Relaxed structures from a DFT study of an O vacancy holding one H in amorphous Ga-Zn oxide (Ga:Zn = 1:2)

They can include metastable forms and reference structures, such as a clean host or a free molecule. Learned potentials proposed many of the starting structures, and made any amorphous part.

A periodic cell (Ga24HO83Zn48, charge +1), relaxed in r2SCAN:
156
Lattice="12.6149 0 0 0 12.6149 0 0 0 12.6149" pbc="T T T"
O 8.142 10.866 0.003
Zn 4.22 5.672 0.308
O 11.541 0.461 0.383
Zn 6.054 1.328 0.408
Zn 12.415 2.371 0.521
O 4.56 0.11 0.777
O 1.5 0.07 0.941
O 12.5 7.735 0.927
O 4.485 9.422 0.936
Zn 6.771 4.004 1.023
Zn 10.755 6.799 0.963
O 1.015 3.804 1.118
O 8.706 4.43 1.054
O 9.39 8.173 1.082
O 2.638 6.7 1.203
O 8.677 0.843 1.306
O 5.637 5.395 1.465
Ga 8.257 11.654 1.676
Ga 3.035 0.308 1.835
Zn 5.068 10.959 1.774
Zn 12.501 0.12 2.009
Zn 3.468 8.352 2.069
O 6.381 2.303 2.238
O 3.229 1.998 2.622
Ga 0.251 8.331 2.642
O 9.494 10.717 2.629
O 6.656 11.543 2.563
Ga 1.629 3.004 2.659
O 0.091 1.985 2.766
Zn 8.959 5.112 2.825
Ga 9.633 8.827 2.763
O 1.825 9.194 2.843
Zn 8.253 1.977 2.981
Zn 2.23 6.078 3.046
O 10.424 6.383 2.966
O 3.264 11.609 3.102
Zn 5.32 5.654 3.289
Ga 4.95 2.297 3.4
O 11.388 9.089 3.356
O 3.894 7.013 3.505
O 1.86 4.394 3.817
O 7.31 5.703 3.83
Zn 10.988 10.983 3.812
O 0.009 11.984 3.767
O 0.594 6.921 3.861
Zn 1.579 10.762 3.911
O 9.049 3.524 4.067
O 4.805 3.946 4.2
O 8.507 0.655 4.326
O 8.669 8.512 4.316
Zn 6.904 12.257 4.33
Zn 12.547 1.178 4.55
Ga 11.502 6.324 4.454
O 5.234 0.818 4.587
Ga 7.411 7.281 4.75
Zn 3.824 8.297 4.888
Zn 3.886 11.981 4.899
O 11.669 4.523 5.058
O 5.845 8.121 5.182
Ga 10.311 3.275 5.411
Ga 0.884 4.204 5.351
O 1.106 2.388 5.492
Zn 7.748 4.482 5.475
O 3.844 10.136 5.621
Zn 0.865 8.018 5.689
O 10.346 11.034 5.698
Zn 9.541 0.271 5.848
O 11.064 1.605 5.802
Zn 8.762 9.823 5.766
O 0.719 10.007 5.759
O 7.179 11.054 5.886
Ga 4.852 3.951 6.035
O 11.661 7.337 5.98
Zn 5.718 9.881 6.107
O 2.564 0.048 6.15
O 6.52 3.121 6.248
O 7.484 6.315 6.407
O 2.638 7.69 6.405
Zn 5.385 1.322 6.463
Ga 2.299 1.743 6.737
O 4.505 5.568 6.733
Ga 11.79 10.453 6.715
O 3.897 2.591 6.794
O 9.24 3.756 6.873
O 1.371 5.059 6.866
Zn 5.693 7.052 6.94
Zn 1.9 11.147 7.036
O 8.554 0.557 7.544
Zn 7.87 2.441 7.485
O 8.593 9.018 7.508
Zn 12.037 1.369 7.585
Ga 2.878 5.924 7.568
O 12.547 11.961 7.618
Ga 3.435 8.766 7.807
O 5.347 8.839 7.784
Zn 7.191 11.717 7.753
O 5.532 0.088 7.878
Zn 8.373 7.134 7.88
Zn 11.425 7.27 7.856
O 11.251 9.403 8.135
O 1.207 2.027 8.216
O 2.425 10.075 8.498
Zn 0.999 4.011 8.585
O 9.908 6.275 8.644
Zn 10.051 4.265 8.663
O 10.613 2.006 8.802
O 3.483 7.22 8.78
Ga 9.415 9.881 8.93
Ga 9.429 0.677 9.211
O 7.046 2.085 9.216
O 2.653 4.808 9.175
O 10.198 11.585 9.175
Ga 5.489 1.051 9.445
O 11.893 4.237 9.427
O 12.581 7.266 9.42
O 7.646 10.685 9.392
Ga 12.023 11.679 9.405
Zn 6.389 9.149 9.469
O 7.378 7.408 9.723
O 5.789 4.539 9.811
O 3.876 1.797 9.906
Zn 1.935 1.3 10.023
Zn 4.039 3.739 10.108
Zn 11.895 8.848 10.104
Zn 5.885 6.352 10.248
O 12.534 0.577 10.27
Zn 11.809 2.465 10.365
Ga 7.106 3.449 10.45
O 8.767 4.285 10.415
Zn 2.74 6.528 10.382
Zn 9.257 6.875 10.412
Zn 1.992 10.126 10.385
Zn 12.089 5.803 10.529
O 9.852 8.849 10.513
H 5.201 9.603 10.621
O 0.027 10.495 10.679
O 2.392 12.016 10.838
O 5.858 0.087 11.004
O 8.93 0.651 10.979
Zn 7.557 11.794 11.054
O 0.994 2.653 11.288
O 4.486 6.862 11.404
O 1.195 5.81 11.545
O 2.273 8.517 11.457
Zn 4.052 12.371 11.529
O 10.49 5.956 11.809
Zn 4.323 8.754 11.779
Zn 0.631 12.28 11.881
O 3.582 4.096 11.998
O 6.769 2.817 12.12
O 10.669 2.787 12.134
Ga 1.802 4.087 12.099
Ga 9.588 4.312 12.085
Zn 9.171 9.353 12.246
Ga 9.849 1.081 12.511
Ga 1.412 7.35 12.61

A periodic cell (Ga24HO83Zn48, charge +1), relaxed in HSE06:
156
Lattice="12.6149 0 0 0 12.6149 0 0 0 12.6149" pbc="T T T"
O 8.14 10.875 0.008
Zn 4.216 5.672 0.314
O 11.539 0.455 0.372
Zn 6.037 1.344 0.432
Zn 12.423 2.364 0.507
O 4.551 0.117 0.774
O 1.501 0.109 0.926
O 12.502 7.736 0.916
Zn 6.786 4.005 1.026
Zn 10.756 6.8 0.968
O 4.513 9.411 0.952
O 1.018 3.799 1.111
O 8.716 4.433 1.056
O 9.384 8.168 1.092
O 2.631 6.703 1.202
O 8.701 0.84 1.315
O 5.642 5.392 1.457
Ga 8.263 11.659 1.678
Ga 3.03 0.326 1.827
Zn 5.075 10.97 1.76
Zn 12.508 0.131 1.996
Zn 3.454 8.357 2.062
O 6.382 2.306 2.249
O 3.233 2.011 2.616
Ga 0.242 8.327 2.629
O 9.495 10.716 2.624
O 6.662 11.551 2.555
Ga 1.628 3.01 2.651
O 0.096 1.99 2.76
Zn 8.971 5.105 2.833
Ga 9.623 8.835 2.763
O 1.807 9.2 2.822
Zn 8.263 1.97 2.989
O 10.443 6.362 2.97
Zn 2.233 6.087 3.054
O 3.24 11.632 3.091
Zn 5.33 5.658 3.279
O 11.38 9.079 3.342
Ga 4.949 2.301 3.405
O 3.898 7.018 3.495
O 12.606 11.986 3.749
O 1.849 4.396 3.81
O 7.319 5.706 3.836
Zn 10.987 10.963 3.823
O 0.594 6.932 3.853
Zn 1.564 10.77 3.882
O 9.057 3.524 4.08
O 4.811 3.948 4.202
O 8.501 0.652 4.335
O 8.668 8.511 4.316
Zn 6.903 12.25 4.33
Zn 12.537 1.186 4.536
Ga 11.516 6.319 4.455
O 5.232 0.821 4.583
Ga 7.42 7.279 4.753
Zn 3.831 8.291 4.889
Zn 3.874 11.989 4.883
O 11.677 4.521 5.064
O 5.852 8.11 5.177
Ga 0.89 4.194 5.349
Ga 10.317 3.281 5.421
O 1.109 2.382 5.484
Zn 7.753 4.481 5.482
O 3.854 10.144 5.586
Zn 0.864 8.028 5.684
O 10.345 11.032 5.703
Zn 9.544 0.276 5.85
O 11.065 1.611 5.799
Zn 8.755 9.823 5.773
O 0.702 10.013 5.759
O 7.167 11.044 5.89
Ga 4.849 3.952 6.033
O 11.675 7.317 5.985
Zn 5.707 9.865 6.109
O 2.574 0.049 6.16
O 6.516 3.129 6.257
O 7.488 6.32 6.409
O 2.642 7.696 6.395
Zn 5.368 1.331 6.458
Ga 2.297 1.741 6.729
O 4.499 5.559 6.742
Ga 11.783 10.457 6.724
O 3.886 2.597 6.777
O 9.247 3.755 6.88
O 1.384 5.043 6.861
Zn 5.687 7.043 6.92
Zn 1.895 11.14 7.023
Zn 7.87 2.443 7.489
O 8.595 9.019 7.516
O 8.562 0.561 7.552
Zn 12.037 1.363 7.588
Ga 2.875 5.908 7.575
O 12.54 11.956 7.624
Zn 7.192 11.731 7.747
Ga 3.423 8.751 7.808
O 5.33 8.818 7.782
O 5.539 0.104 7.874
Zn 8.367 7.137 7.889
Zn 11.419 7.278 7.862
O 11.24 9.408 8.136
O 1.21 2.022 8.206
O 2.439 10.078 8.486
Zn 1.006 4.002 8.583
O 9.902 6.28 8.65
Zn 10.053 4.275 8.673
O 10.617 1.995 8.804
O 3.432 7.215 8.776
Ga 9.407 9.885 8.936
Ga 9.438 0.672 9.215
O 7.046 2.087 9.219
O 2.66 4.794 9.177
O 10.2 11.582 9.181
Ga 5.495 1.049 9.443
O 11.897 4.235 9.423
O 12.557 7.278 9.437
O 7.644 10.688 9.386
Ga 12.022 11.682 9.407
Zn 6.389 9.147 9.458
O 7.378 7.407 9.733
O 5.799 4.529 9.838
O 3.884 1.786 9.912
Zn 1.935 1.296 10.019
Zn 4.046 3.729 10.12
Zn 11.866 8.86 10.113
O 12.538 0.577 10.264
Zn 5.91 6.335 10.279
Zn 11.809 2.463 10.364
O 8.769 4.268 10.428
Zn 2.756 6.508 10.391
Zn 9.266 6.884 10.415
Zn 1.992 10.124 10.371
Ga 7.114 3.434 10.461
Zn 12.092 5.801 10.528
O 9.837 8.861 10.523
H 5.195 9.608 10.619
O 0.031 10.498 10.672
O 2.393 12.012 10.839
O 5.857 0.08 10.991
O 8.939 0.646 10.979
Zn 7.557 11.795 11.052
O 0.993 2.658 11.283
O 4.493 6.857 11.404
O 1.199 5.813 11.546
O 2.281 8.529 11.472
Zn 4.052 12.389 11.519
O 10.487 5.952 11.812
Zn 4.329 8.744 11.797
Zn 0.631 12.268 11.875
O 3.571 4.102 12.002
O 6.765 2.812 12.127
O 10.669 2.785 12.139
Ga 1.796 4.089 12.096
Ga 9.595 4.31 12.089
Zn 9.159 9.356 12.265
Ga 9.854 1.079 12.51
Ga 1.416 7.354 12.604

A periodic cell (Ga24O84Zn48), relaxed in r2SCAN:
156
Lattice="12.6149 0 0 0 12.6149 0 0 0 12.6149" pbc="T T T"
Zn 5.813 1.29 0.121
O 11.557 0.467 0.335
Zn 4.216 5.631 0.287
Zn 12.427 2.36 0.492
O 4.541 12.527 0.609
O 12.447 7.69 0.905
O 1.463 12.564 0.92
Zn 6.711 3.912 1
O 8.642 4.39 1.02
Zn 10.693 6.775 0.959
O 4.488 9.35 1.046
O 1.05 3.774 1.098
O 9.34 8.169 1.067
O 2.613 6.66 1.207
O 8.763 0.83 1.325
O 5.598 5.326 1.475
Ga 3.055 0.225 1.672
Ga 8.261 11.664 1.654
Zn 5.062 10.928 1.826
Zn 12.47 0.071 1.969
O 6.355 2.225 2.145
Zn 3.424 8.3 2.165
O 3.253 1.919 2.489
Ga 1.657 2.924 2.613
Ga 0.187 8.279 2.626
O 9.475 10.691 2.61
O 6.676 11.503 2.56
O 0.102 1.932 2.72
Zn 8.848 5.096 2.801
Ga 9.557 8.8 2.766
O 1.747 9.169 2.772
Zn 8.211 1.952 2.943
O 10.348 6.331 2.94
Zn 2.187 6.008 3.05
O 3.266 11.587 3.018
Ga 4.95 2.251 3.324
Zn 5.262 5.624 3.292
O 11.321 9.022 3.354
O 3.828 6.959 3.562
O 12.601 11.932 3.728
O 1.857 4.297 3.795
O 0.526 6.846 3.804
Zn 1.577 10.729 3.845
Zn 10.972 10.923 3.799
O 7.245 5.711 3.867
O 8.977 3.517 4.042
O 4.775 3.882 4.145
O 8.486 0.665 4.328
O 8.572 8.505 4.316
Zn 6.912 12.227 4.321
Ga 11.453 6.237 4.412
O 5.24 0.796 4.536
Zn 12.502 1.127 4.503
Ga 7.313 7.284 4.809
Zn 3.835 12.04 4.8
O 11.655 4.439 4.996
Zn 3.726 8.14 5.083
O 5.743 8.105 5.25
Ga 0.872 4.084 5.322
Ga 10.252 3.246 5.365
O 1.093 2.261 5.478
Zn 7.696 4.502 5.506
O 3.778 10.135 5.487
Zn 0.759 7.923 5.705
O 0.732 9.938 5.708
O 10.357 11.009 5.687
Zn 9.539 0.238 5.83
O 11.028 1.592 5.753
Zn 8.761 9.801 5.781
O 11.556 7.253 5.943
O 7.167 11.026 5.873
Ga 4.786 3.924 5.986
Zn 5.629 9.915 6.046
O 6.474 3.117 6.23
O 2.605 12.527 6.21
Zn 5.362 1.301 6.42
O 2.46 7.541 6.415
O 7.407 6.337 6.465
O 4.469 5.562 6.64
O 3.848 2.531 6.696
Ga 11.867 10.508 6.686
Ga 2.278 1.612 6.751
O 9.211 3.751 6.847
O 1.38 4.957 6.804
Zn 2.292 10.696 6.808
Zn 5.593 7.098 7.072
Zn 7.839 2.426 7.449
O 8.562 0.554 7.533
Zn 12.046 1.389 7.528
Ga 2.849 6.035 7.456
O 8.675 9.018 7.536
O 12.506 12.03 7.564
Zn 7.188 11.707 7.733
O 5.53 0.079 7.849
Zn 11.387 7.264 7.832
O 5.621 9.031 7.822
Zn 8.353 7.147 7.898
O 11.323 9.435 8.109
O 1.212 2.04 8.211
Zn 1.011 4.029 8.517
O 2.492 9.937 8.538
Zn 10.047 4.245 8.649
O 9.886 6.261 8.648
O 10.635 2.022 8.777
O 3.967 7.204 8.761
Ga 4.033 9.057 8.785
Ga 9.517 9.918 8.915
O 2.602 5.016 9.104
Ga 9.458 0.691 9.185
O 7.01 2.114 9.175
O 10.253 11.62 9.208
Ga 12.083 11.706 9.345
Ga 5.447 1.089 9.392
O 11.903 4.232 9.396
O 12.568 7.238 9.378
O 7.77 10.78 9.394
Zn 6.654 9.224 9.548
O 3.858 1.916 9.716
O 5.768 4.603 9.694
O 7.381 7.417 9.781
Zn 2.022 1.265 10.028
Zn 4.006 3.836 9.983
Zn 5.725 6.444 10.067
Zn 11.936 8.835 10.072
O 12.613 0.574 10.243
Zn 11.867 2.456 10.323
Zn 2.74 6.612 10.312
Ga 7.046 3.501 10.386
O 8.739 4.26 10.398
Zn 9.244 6.877 10.419
O 4.823 9.773 10.404
Zn 1.928 10.135 10.391
Zn 12.068 5.788 10.509
O 9.884 8.855 10.502
O 0.006 10.505 10.654
O 2.482 11.98 10.825
O 5.87 0.098 10.921
O 8.947 0.734 10.956
Zn 7.617 11.884 11.037
O 1.019 2.626 11.277
Zn 4.285 11.671 11.295
O 4.447 6.852 11.422
O 2.177 8.419 11.383
O 1.153 5.764 11.531
O 10.456 5.946 11.795
Zn 0.681 12.275 11.834
O 3.583 4.098 11.898
Zn 4.218 8.679 11.935
O 6.613 2.827 12.027
O 10.688 2.81 12.119
Ga 1.809 4.073 12.069
Ga 9.558 4.297 12.064
Zn 9.189 9.368 12.23
Ga 9.874 1.104 12.499
Ga 1.367 7.271 12.613
O 8.158 10.892 12.582

A periodic cell (Ga24HO83Zn48, charge -1), relaxed in r2SCAN:
156
Lattice="12.6149 0 0 0 12.6149 0 0 0 12.6149" pbc="T T T"
Zn 6.174 1.217 0.246
Zn 4.06 6.032 0.185
Ga 1.107 7.123 0.242
O 11.161 0.533 0.669
Zn 11.951 2.361 0.843
O 4.577 12.611 0.751
O 1.422 0.009 0.891
O 0.991 3.363 0.885
Zn 6.517 4.073 0.883
O 8.528 4.45 1.003
Zn 10.455 6.761 1.035
O 8.248 0.763 1.056
O 9.082 8.1 1.137
O 4.396 9.199 1.147
O 12.234 7.491 1.219
O 5.478 5.548 1.327
O 2.449 6.627 1.379
Ga 8.103 11.523 1.51
Ga 3.016 0.223 1.711
Zn 4.981 10.837 1.764
Zn 12.428 12.565 1.927
O 6.269 2.367 2.146
Zn 3.257 8.297 2.289
O 9.39 10.73 2.54
O 6.59 11.374 2.542
O 3.152 1.901 2.554
Ga 1.541 2.85 2.571
O 12.553 1.925 2.751
Zn 8.726 5.092 2.787
Ga 0.006 8.258 2.822
Ga 9.403 8.855 2.752
Zn 8.055 1.944 2.894
O 1.581 9.12 2.908
O 3.112 11.569 3.042
O 10.23 6.267 3.081
Zn 5.153 5.633 3.172
Zn 2.09 6.02 3.233
Ga 4.863 2.252 3.318
O 11.131 9.028 3.481
O 1.623 4.263 3.728
O 3.748 6.934 3.686
O 12.51 11.867 3.713
O 7.092 5.716 3.787
Zn 10.81 10.963 3.817
O 8.887 3.5 4.033
Zn 1.514 10.712 3.96
O 4.657 3.917 4.079
O 0.4 6.863 4.079
O 8.535 0.651 4.194
Zn 6.939 12.209 4.217
O 8.457 8.562 4.344
O 5.24 0.776 4.488
Zn 12.313 1.04 4.477
Ga 11.316 6.157 4.541
Ga 7.26 7.261 4.752
Zn 3.86 11.977 4.758
O 11.582 4.362 5.07
Zn 3.754 8.051 5.245
Ga 0.781 3.923 5.33
O 1.027 2.104 5.371
Ga 10.149 3.192 5.372
Zn 7.641 4.444 5.412
O 3.813 10.041 5.396
O 5.752 7.975 5.515
O 10.355 11.042 5.744
Zn 9.382 0.214 5.846
O 10.923 1.552 5.761
Zn 0.637 7.971 5.766
O 0.768 9.937 5.813
O 7.253 11.085 5.766
Ga 4.702 3.869 5.917
Zn 8.75 9.825 5.882
Zn 5.702 9.913 5.908
O 11.214 7.148 6.116
O 6.408 3.131 6.191
O 2.673 12.379 6.235
O 7.684 6.267 6.337
Zn 5.302 1.256 6.401
O 3.737 2.441 6.468
O 2.355 7.492 6.501
Ga 2.208 1.465 6.653
O 4.426 5.475 6.696
O 1.359 4.734 6.834
Ga 11.904 10.626 6.75
O 9.156 3.737 6.853
Zn 2.498 10.525 6.89
Zn 9.285 7.05 7.07
Zn 5.885 6.706 7.152
Ga 2.719 5.904 7.316
Zn 11.993 1.454 7.51
Zn 7.771 2.431 7.467
O 8.466 0.547 7.552
O 8.763 8.87 7.615
O 12.6 12.143 7.579
O 5.879 10.059 7.796
Zn 7.06 11.647 7.811
O 5.58 0.301 7.957
Zn 11.676 7.407 8.05
O 11.435 9.405 8.047
O 1.214 2.017 8.106
Zn 10.013 4.248 8.632
O 2.92 9.785 8.61
Zn 1.076 4.017 8.746
O 10.062 6.311 8.658
O 5.461 7.641 8.715
O 10.593 2.028 8.757
Zn 7.2 8.876 8.945
Ga 4.658 9.362 8.954
Ga 9.779 9.865 9.023
Ga 9.473 0.623 9.141
O 2.634 5.444 9.11
O 10.408 11.636 9.066
O 7.024 2.371 9.215
O 11.83 4.285 9.378
O 8.012 10.665 9.385
Ga 12.193 11.897 9.394
Ga 5.526 1.289 9.507
O 0.221 7.262 9.527
O 4.104 2.417 9.573
Zn 2.353 1.64 9.773
Zn 4.095 4.292 10.072
O 5.866 5.063 10.057
Zn 11.83 2.543 10.345
Zn 9.297 6.893 10.336
Zn 2.175 6.967 10.323
H 5.377 9.648 10.337
Zn 2.346 10.52 10.338
Ga 7.035 3.73 10.432
O 8.768 4.395 10.364
Zn 11.974 5.798 10.542
O 0.403 10.679 10.458
O 12.28 0.685 10.556
O 1.234 3.032 10.595
Zn 5.791 6.922 10.554
O 10.226 8.849 10.571
Zn 12.314 8.878 10.561
O 2.599 12.558 10.579
O 7.609 7.797 10.675
O 8.851 0.595 10.865
Zn 7.497 11.703 10.941
O 5.819 0.134 10.967
O 4.006 7.348 11.319
O 1.466 8.424 11.633
Zn 4.154 11.777 11.551
O 0.931 5.682 11.714
Zn 0.976 12.544 11.696
O 10.439 5.957 11.854
O 6.667 2.887 12.018
Ga 1.782 4.049 12
O 3.539 4.36 11.951
Zn 8.599 8.949 12.027
Zn 3.639 9.236 11.982
O 10.533 2.801 12.126
Ga 9.486 4.353 12.068
Ga 9.644 1.066 12.428
O 7.916 10.681 12.512

A periodic cell (Ga24HO83Zn48, charge -1), relaxed in HSE06:
156
Lattice="12.6149 0 0 0 12.6149 0 0 0 12.6149" pbc="T T T"
Zn 6.171 1.229 0.244
Zn 4.048 6.017 0.186
Ga 1.103 7.115 0.244
O 11.151 0.544 0.679
O 4.573 12.6 0.756
O 1.432 0.011 0.878
Zn 11.938 2.373 0.857
O 0.99 3.362 0.879
Zn 6.529 4.076 0.893
O 8.537 4.462 1.008
Zn 10.45 6.763 1.039
O 8.258 0.764 1.052
O 4.39 9.199 1.149
O 12.23 7.487 1.212
O 9.072 8.096 1.151
O 5.473 5.545 1.324
O 2.44 6.628 1.381
Ga 8.115 11.534 1.514
Ga 3.015 0.215 1.715
Zn 5.022 10.83 1.717
Zn 12.443 12.572 1.909
O 6.271 2.361 2.152
Zn 3.242 8.302 2.288
O 3.159 1.901 2.54
O 9.392 10.726 2.534
O 6.603 11.371 2.539
Ga 1.551 2.852 2.556
O 12.568 1.929 2.744
Zn 8.732 5.09 2.799
Ga 12.608 8.248 2.812
Ga 9.392 8.86 2.756
Zn 8.06 1.94 2.898
O 1.559 9.116 2.901
O 10.243 6.252 3.088
O 3.065 11.589 3.059
Zn 5.156 5.636 3.167
Zn 2.088 6.022 3.235
Ga 4.863 2.247 3.316
O 11.123 9.018 3.471
O 1.624 4.257 3.719
O 3.746 6.939 3.68
O 12.485 11.875 3.695
O 7.094 5.721 3.792
Zn 10.807 10.947 3.822
Zn 1.479 10.714 3.94
O 8.894 3.5 4.046
O 4.663 3.909 4.076
O 0.396 6.865 4.069
O 8.526 0.645 4.195
Zn 6.935 12.201 4.222
O 8.453 8.56 4.346
O 5.232 0.774 4.488
Zn 12.311 1.048 4.462
Ga 11.324 6.155 4.547
Ga 7.263 7.258 4.757
Zn 3.846 11.976 4.754
O 11.588 4.362 5.07
Zn 3.759 8.047 5.245
Ga 0.784 3.915 5.317
O 1.026 2.1 5.369
Ga 10.155 3.199 5.382
Zn 7.647 4.441 5.418
O 3.827 10.041 5.395
O 5.757 7.963 5.52
O 10.357 11.04 5.746
Zn 9.384 0.218 5.844
O 10.924 1.559 5.751
Zn 0.636 7.974 5.757
O 0.759 9.941 5.812
O 7.248 11.077 5.771
Ga 4.704 3.868 5.908
Zn 8.749 9.826 5.888
Zn 5.706 9.894 5.933
O 11.229 7.139 6.122
O 6.406 3.138 6.195
O 7.694 6.266 6.333
O 2.694 12.389 6.256
Zn 5.282 1.263 6.401
O 3.729 2.453 6.46
O 2.351 7.477 6.489
Ga 2.208 1.47 6.647
O 4.42 5.466 6.692
O 1.363 4.725 6.816
Ga 11.901 10.625 6.755
O 9.163 3.736 6.86
Zn 2.508 10.525 6.876
Zn 5.885 6.688 7.147
Zn 9.284 7.055 7.078
Ga 2.714 5.893 7.304
Zn 11.995 1.446 7.503
Zn 7.769 2.434 7.473
O 8.477 0.555 7.554
O 8.765 8.874 7.625
O 12.591 12.136 7.588
O 5.872 10.071 7.814
Zn 7.059 11.654 7.809
O 5.599 0.323 7.958
O 11.429 9.409 8.046
O 1.216 2.017 8.096
Zn 11.661 7.418 8.073
Zn 10.007 4.26 8.647
O 2.93 9.771 8.595
Zn 1.071 4.016 8.734
O 10.053 6.321 8.668
O 5.485 7.644 8.703
O 10.604 2.015 8.757
Zn 7.2 8.894 8.963
Ga 4.658 9.345 8.953
Ga 9.779 9.869 9.03
Ga 9.482 0.619 9.139
O 2.625 5.443 9.096
O 10.411 11.634 9.072
O 7.022 2.384 9.219
O 11.829 4.285 9.375
O 8.019 10.68 9.384
Ga 12.188 11.897 9.4
Ga 5.533 1.298 9.508
O 0.212 7.266 9.546
O 4.11 2.417 9.571
Zn 2.357 1.649 9.767
Zn 4.094 4.292 10.074
O 5.865 5.063 10.064
Zn 11.835 2.535 10.335
Zn 2.167 6.959 10.326
H 5.389 9.607 10.343
Zn 2.353 10.531 10.305
Ga 7.033 3.735 10.437
O 8.765 4.386 10.374
Zn 9.312 6.923 10.35
Zn 11.976 5.79 10.547
Zn 5.793 6.925 10.544
O 0.408 10.683 10.455
O 12.284 0.677 10.561
O 1.23 3.033 10.589
O 10.228 8.86 10.576
Zn 12.319 8.884 10.583
O 2.602 12.561 10.56
O 7.611 7.805 10.688
O 8.867 0.599 10.863
Zn 7.511 11.714 10.946
O 5.828 0.15 10.969
O 4.002 7.33 11.311
Zn 4.159 11.793 11.537
O 1.464 8.418 11.649
O 0.931 5.677 11.719
Zn 0.989 12.516 11.682
O 3.525 4.351 11.947
O 10.434 5.956 11.856
O 6.66 2.899 12.02
Ga 1.774 4.042 11.994
Zn 3.634 9.214 11.981
O 10.527 2.808 12.136
Ga 9.484 4.356 12.07
Zn 8.567 8.951 12.052
Ga 9.649 1.073 12.425
O 7.905 10.691 12.522

A periodic cell (Ga24HO83Zn48, charge +1), relaxed in r2SCAN:
156
Lattice="12.6149 0 0 0 12.6149 0 0 0 12.6149" pbc="T T T"
Ga 1.353 7.311 0.079
Zn 4.192 5.625 0.259
Zn 6.356 1.25 0.4
O 11.425 0.437 0.5
O 4.622 0.217 0.736
Zn 12.069 2.384 0.845
O 1.47 0.226 0.886
O 0.917 3.632 0.999
Zn 6.769 4.035 0.987
O 12.467 7.717 1.016
O 8.416 0.729 1.125
O 8.737 4.338 1.116
Zn 10.747 6.754 1.052
O 4.49 9.448 1.069
O 2.672 6.767 1.237
O 9.345 8.07 1.183
O 5.637 5.436 1.394
Ga 8.189 11.493 1.571
Ga 3.05 0.416 1.715
Zn 4.965 11.083 1.825
Zn 12.54 0.038 2.022
O 6.415 2.357 2.235
Zn 3.43 8.432 2.259
O 3.209 2.063 2.576
Ga 1.575 2.995 2.615
O 9.514 10.753 2.581
O 6.649 11.451 2.565
Ga 0.206 8.367 2.709
O 0.003 1.992 2.781
Zn 8.971 5.14 2.836
Ga 9.604 8.874 2.767
O 1.754 9.281 2.776
Zn 8.204 1.994 3.005
O 3.263 11.708 2.97
Zn 2.242 6.116 3.066
O 10.487 6.312 3.056
Zn 5.328 5.645 3.221
Ga 4.942 2.322 3.336
O 11.336 9.084 3.443
O 3.926 7.001 3.554
O 1.767 4.423 3.724
O 7.277 5.749 3.737
Zn 10.99 11.002 3.815
O 0.057 11.953 3.786
O 0.633 6.981 3.936
Zn 1.7 10.725 4.023
O 9.082 3.526 4.094
O 4.772 3.958 4.151
O 8.566 0.649 4.278
O 8.579 8.592 4.29
Zn 6.961 12.245 4.271
O 5.267 0.841 4.518
Ga 11.559 6.294 4.534
Zn 12.546 1.14 4.556
Ga 7.413 7.283 4.735
Zn 3.899 12.037 4.774
O 11.736 4.49 5.113
Zn 3.906 8.124 5.062
O 3.767 10.103 5.196
O 1.223 2.336 5.349
Ga 10.352 3.286 5.449
Ga 0.955 4.157 5.353
Zn 7.79 4.458 5.385
O 5.892 8.044 5.486
O 10.344 11.042 5.709
Zn 9.566 0.294 5.838
O 11.104 1.608 5.821
Zn 0.879 8.03 5.76
Zn 8.728 9.854 5.767
O 0.732 10.003 5.786
O 7.14 11.063 5.856
Ga 4.856 3.931 5.979
Zn 5.56 9.993 5.964
O 11.709 7.269 6.086
O 6.55 3.141 6.189
O 2.649 12.593 6.154
O 7.772 6.231 6.26
Zn 5.436 1.331 6.397
O 2.64 7.679 6.532
Ga 2.344 1.7 6.661
O 4.547 5.55 6.687
Ga 11.799 10.464 6.726
O 3.928 2.57 6.757
O 9.304 3.761 6.919
O 1.499 4.954 6.87
Zn 5.948 6.788 7.069
Zn 1.879 11.166 7.103
O 8.565 0.607 7.509
Zn 7.889 2.501 7.475
O 8.585 9.011 7.525
Zn 12.048 1.376 7.609
Ga 2.949 5.917 7.57
O 12.586 11.966 7.628
Zn 7.195 11.781 7.703
Zn 8.596 7.051 7.769
O 5.078 9.589 7.804
O 5.591 0.195 7.87
Ga 3.434 8.809 7.919
Zn 11.555 7.283 7.976
O 1.252 1.975 8.126
O 11.295 9.376 8.126
O 2.198 9.968 8.531
Zn 1.088 3.932 8.725
Zn 10.08 4.282 8.688
Zn 6.724 9.167 8.661
O 10.645 2.001 8.839
O 9.986 6.339 8.812
O 3.71 7.227 8.809
O 6.777 7.256 8.763
Ga 9.519 9.88 8.933
O 10.255 11.611 9.056
Ga 9.438 0.677 9.178
O 7.123 2.197 9.222
O 2.689 4.916 9.207
O 7.714 10.699 9.31
O 11.896 4.28 9.394
Ga 12.05 11.709 9.421
Ga 5.612 1.118 9.451
O 0.121 7.301 9.537
O 5.714 4.587 9.843
Zn 1.984 1.267 9.926
Zn 5.471 6.471 9.912
O 3.962 1.77 9.979
Zn 4.01 3.735 10.191
Zn 11.897 8.858 10.212
O 12.547 0.607 10.308
Zn 2.499 6.69 10.285
Zn 11.834 2.497 10.402
Ga 7.098 3.586 10.446
O 8.788 4.372 10.438
Zn 1.977 10.177 10.441
O 9.924 8.883 10.483
Zn 12.093 5.79 10.563
Zn 9.264 6.814 10.573
O 0.029 10.549 10.725
O 1.152 2.867 10.796
O 2.444 12.051 10.829
O 8.937 0.517 10.932
O 5.957 0.092 10.976
Zn 7.569 11.65 11.036
O 4.36 6.884 11.384
H 7.988 7.403 11.447
Zn 4.096 0.007 11.47
O 2.161 8.518 11.497
O 1.184 5.798 11.615
O 10.608 5.858 11.921
Zn 0.643 12.316 11.876
Ga 1.76 4.031 12.043
O 10.618 2.721 12.132
O 6.836 2.858 12.09
O 3.549 4.014 12.085
Ga 9.582 4.291 12.122
Zn 4.065 8.514 12.19
Zn 8.738 8.887 12.168
Ga 9.771 0.992 12.476
O 8.01 10.612 12.573
